Relaxed surfaces of Ba2YBiO6 (R-3)

Miller indices refer to the conventional cell with roughly a = 6.1 Å, c = 14.8 Å. A slab's termination, or an adsorbate's site, needn't be the most stable one. Unless it was free, the lattice is the bulk crystal's, which may come from another functional.

A (01-12) slab (4 Ba, 2 Bi, 12 O and 2 Y atoms), relaxed in r2SCAN with the first 10 atoms held:
20
Lattice="6.0619 0 0 0 6.0907 0 0 0 22.5067" pbc="T T F"
Ba 3.082 0 10.24
O 0.033 0.27 10.18
O 3.084 2.776 10.31
Ba 0.036 3.045 10.251
O 1.479 4.382 12.21
O 4.428 4.652 12.197
Y 0.058 0 12.394
Bi 3.089 3.045 12.394
O 1.75 1.439 12.591
O 4.699 1.708 12.577
O 4.592 1.406 7.934
O 1.491 1.505 8.1
Y 3.079 3.007 8.134
Bi 0.037 0.017 8.18
O 1.503 4.629 8.205
O 4.643 4.58 8.435
Ba 0.094 3.199 14.385
Ba 3.257 6.01 14.37
O 3.075 3.334 14.469
O 5.895 5.704 14.551

A (01-12) slab (4 Ba, 2 Bi, 12 O and 2 Y atoms), relaxed in r2SCAN with the first 10 atoms held:
20
Lattice="6.0619 0 0 0 6.0907 0 0 0 22.5067" pbc="T T F"
O 0.033 0.27 8.941
Ba 3.082 0 9.001
Ba 0.036 3.045 9.011
O 3.084 2.776 9.071
O 1.479 4.382 10.971
O 4.428 4.652 10.957
Y 0.058 0 11.154
Bi 3.089 3.045 11.154
O 4.699 1.708 11.338
O 1.75 1.439 11.351
O 4.589 1.416 6.774
O 1.491 1.482 6.793
Bi 0.039 0.011 6.944
Y 3.072 3.001 6.894
O 1.526 4.627 7.098
O 4.659 4.581 7.098
Ba 0.091 3.202 13.134
Ba 3.272 6.025 13.136
O 3.08 3.324 13.228
O 5.877 5.704 13.312

A (01-12) slab (4 Ba, 2 Bi, 12 O and 2 Y atoms), relaxed in r2SCAN with the first 6 atoms held:
20
Lattice="6.0619 0 0 0 6.0907 0 0 0 22.5067" pbc="T T F"
O 4.589 1.416 6.734
O 1.491 1.482 6.753
Bi 0.039 0.011 6.904
Y 3.072 3.001 6.854
O 1.526 4.627 7.058
O 4.659 4.581 7.058
O 0.057 0.227 8.933
Ba 0.028 3.04 8.896
Ba 3.072 6.084 8.876
O 3.078 2.821 8.997
O 4.362 4.706 10.894
O 1.41 4.289 10.982
Bi 3.101 3.037 11.134
Y 0.09 0.007 11.158
O 1.857 1.35 11.302
O 4.775 1.775 11.253
Ba 0.099 3.19 13.112
Ba 3.292 6.007 13.108
O 3.116 3.3 13.208
O 5.884 5.71 13.294

A (01-12) slab with H added as an adsorbate (4 Ba, 2 Bi, 1 H, 12 O and 2 Y atoms, net moment 1 μB), relaxed in r2SCAN with the first 4 atoms held:
21
Lattice="6.0619 0 0 0 6.0907 0 0 0 22.5067" pbc="T T F"
O 5.877 5.704 6.734
O 3.08 3.324 6.819
Ba 0.091 3.202 6.912
Ba 3.272 6.025 6.911
O 1.737 1.424 8.595
O 4.659 1.696 8.805
Y 0.072 0.019 8.888
Bi 3.062 3.037 8.881
O 1.465 4.377 9.019
O 4.426 4.638 9.171
O 2.901 2.748 10.989
Ba 3.021 0 11.055
Ba 6.061 3.07 11.071
O 0.274 0.291 11.161
O 4.495 4.676 12.755
O 1.495 4.496 12.997
O 4.786 1.669 13.127
Y 3.131 3.08 13.115
Bi 6.045 6.037 13.211
O 1.905 1.291 13.7
H 2.483 0.599 14.046

A (01-12) slab with H added as an adsorbate (4 Ba, 2 Bi, 1 H, 12 O and 2 Y atoms, net moment 1 μB), relaxed in r2SCAN with the first 6 atoms held:
21
Lattice="6.0619 0 0 0 6.0907 0 0 0 22.5067" pbc="T T F"
O 4.589 1.416 6.734
O 1.491 1.482 6.753
Bi 0.039 0.011 6.904
Y 3.072 3.001 6.854
O 1.526 4.627 7.058
O 4.659 4.581 7.058
Ba 3.083 6.075 8.644
Ba 0.043 3.031 8.651
O 0.038 0.225 8.998
O 3.061 2.846 9.134
Y 0.041 6.084 11.054
Bi 3.072 3 11.208
O 1.577 4.495 11.228
O 4.578 4.503 11.2
O 1.581 1.513 11.461
O 4.543 1.515 11.456
Ba 0.035 3.065 13.016
Ba 3.073 5.96 13.02
O 3.078 3.22 13.316
O 0.022 5.888 13.584
H 0.044 6.032 14.534

A (01-12) slab with H added as an adsorbate (4 Ba, 2 Bi, 1 H, 12 O and 2 Y atoms, net moment 1 μB), relaxed in r2SCAN with the first 4 atoms held:
21
Lattice="6.0619 0 0 0 6.0907 0 0 0 22.5067" pbc="T T F"
O 5.877 5.704 6.734
O 3.08 3.324 6.819
Ba 0.091 3.202 6.912
Ba 3.272 6.025 6.911
O 1.414 1.787 8.758
Y 0.094 0.006 8.892
O 4.374 1.411 8.907
Bi 3.087 3.074 8.893
O 1.85 4.758 8.938
O 4.776 4.326 9.064
O 2.919 3.02 11.01
Ba 0.083 3.083 11.049
Ba 3.114 0.01 11.117
O 0.244 5.973 11.173
O 4.905 1.756 13.019
O 4.402 4.759 13.02
Bi 0.031 0.042 13.246
O 1.844 1.192 13.18
Y 3.149 2.972 13.167
O 1.174 4.045 13.597
H 0.45 3.463 13.875

A (01-12) slab with H added as an adsorbate (4 Ba, 2 Bi, 1 H, 12 O and 2 Y atoms, net moment 1 μB), relaxed in r2SCAN with the first 4 atoms held:
21
Lattice="6.0619 0 0 0 6.0907 0 0 0 22.5067" pbc="T T F"
O 5.877 5.704 6.734
O 3.08 3.324 6.819
Ba 0.091 3.202 6.912
Ba 3.272 6.025 6.911
O 1.795 1.376 8.71
O 4.715 1.735 8.708
Y 0.066 0.013 8.887
Bi 3.09 3.038 8.883
O 1.444 4.335 9.085
O 4.389 4.687 9.089
Ba 3.102 0.004 11.037
O 3.152 2.764 10.988
Ba 0.022 3.056 11.11
O 5.886 0.271 11.162
O 1.665 4.737 12.836
O 4.712 4.401 12.997
Y 2.998 3.082 13.126
O 1.284 1.714 13.153
Bi 0.064 6.049 13.212
O 4.101 1.139 13.654
H 3.524 0.422 13.948

A (01-12) slab with H added as an adsorbate (4 Ba, 2 Bi, 1 H, 12 O and 2 Y atoms, net moment 1 μB), relaxed in r2SCAN with the first 4 atoms held:
21
Lattice="6.0619 0 0 0 6.0907 0 0 0 22.5067" pbc="T T F"
O 5.877 5.704 6.734
O 3.08 3.324 6.819
Ba 0.091 3.202 6.912
Ba 3.272 6.025 6.911
O 1.816 1.366 8.79
O 4.739 1.777 8.784
Y 0.063 0.006 8.899
Bi 3.086 3.06 8.888
O 1.401 4.302 9.022
O 4.342 4.738 9.054
O 3.156 2.949 11.008
Ba 3.062 0.003 11.082
Ba 0.013 3.082 11.074
O 5.993 6.063 11.168
O 1.735 4.738 13.008
O 1.238 1.804 13.082
O 4.291 1.172 13.181
Y 3.001 2.954 13.171
Bi 0.079 0.074 13.263
O 4.928 4.085 13.464
H 5.644 3.545 13.832

A (01-12) slab with H added as an adsorbate (4 Ba, 2 Bi, 1 H, 12 O and 2 Y atoms, net moment 1 μB), relaxed in r2SCAN with the first 6 atoms held:
21
Lattice="6.0619 0 0 0 6.0907 0 0 0 22.5067" pbc="T T F"
O 4.589 1.416 6.734
O 1.491 1.482 6.753
Bi 0.039 0.011 6.904
Y 3.072 3.001 6.854
O 1.526 4.627 7.058
O 4.659 4.581 7.058
O 0.053 0.216 8.948
Ba 0.055 3.017 8.889
Ba 3.109 6.077 8.91
O 2.978 2.86 8.98
O 4.9 4.244 10.94
Bi 3.059 3.052 11.078
Y 0.041 0.017 11.223
O 1.926 4.907 11.235
O 4.258 1.264 11.279
O 1.256 1.857 11.374
Ba 6.01 3.208 13.171
Ba 3.195 0.056 13.271
O 5.754 5.764 13.379
O 3.221 2.953 13.95
H 3.2 3.089 14.904

A (01-12) slab with H added as an adsorbate (4 Ba, 2 Bi, 1 H, 12 O and 2 Y atoms, net moment 1 μB), relaxed in r2SCAN with the first 4 atoms held:
21
Lattice="6.0619 0 0 0 6.0907 0 0 0 22.5067" pbc="T T F"
O 5.877 5.704 6.734
O 3.08 3.324 6.819
Ba 0.091 3.202 6.912
Ba 3.272 6.025 6.911
O 1.759 1.414 8.615
O 4.683 1.709 8.78
Y 0.069 0.019 8.884
Bi 3.061 3.037 8.879
O 1.443 4.369 9.012
O 4.405 4.645 9.166
O 2.917 2.749 10.983
Ba 3.01 0.001 11.057
Ba 6.052 3.074 11.07
O 0.274 0.293 11.159
O 4.489 4.683 12.764
O 1.453 4.459 12.987
O 4.774 1.659 13.115
Y 3.115 3.079 13.117
Bi 6.044 6.04 13.2
O 1.941 1.224 13.703
H 2.521 0.522 14.021

A (01-12) slab (4 Ba, 2 Bi, 12 O and 2 Y atoms), relaxed in r2SCAN with the first 4 atoms held:
20
Lattice="6.0619 0 0 0 6.0907 0 0 0 22.5067" pbc="T T F"
O 5.877 5.704 6.734
O 3.08 3.324 6.819
Ba 0.091 3.202 6.912
Ba 3.272 6.025 6.911
O 1.847 1.355 8.721
O 4.759 1.798 8.787
Y 0.071 0.017 8.862
Bi 3.075 3.056 8.897
O 1.37 4.286 9.037
O 4.324 4.737 9.131
O 3.036 2.868 11.039
O 0.082 0.196 11.079
Ba 0.003 3.057 11.148
Ba 3.048 0.015 11.161
O 4.637 4.608 13.03
Bi 0.025 0.024 13.1
O 1.504 4.644 13.061
O 4.58 1.442 13.206
Y 3.044 3.03 13.195
O 1.463 1.5 13.281
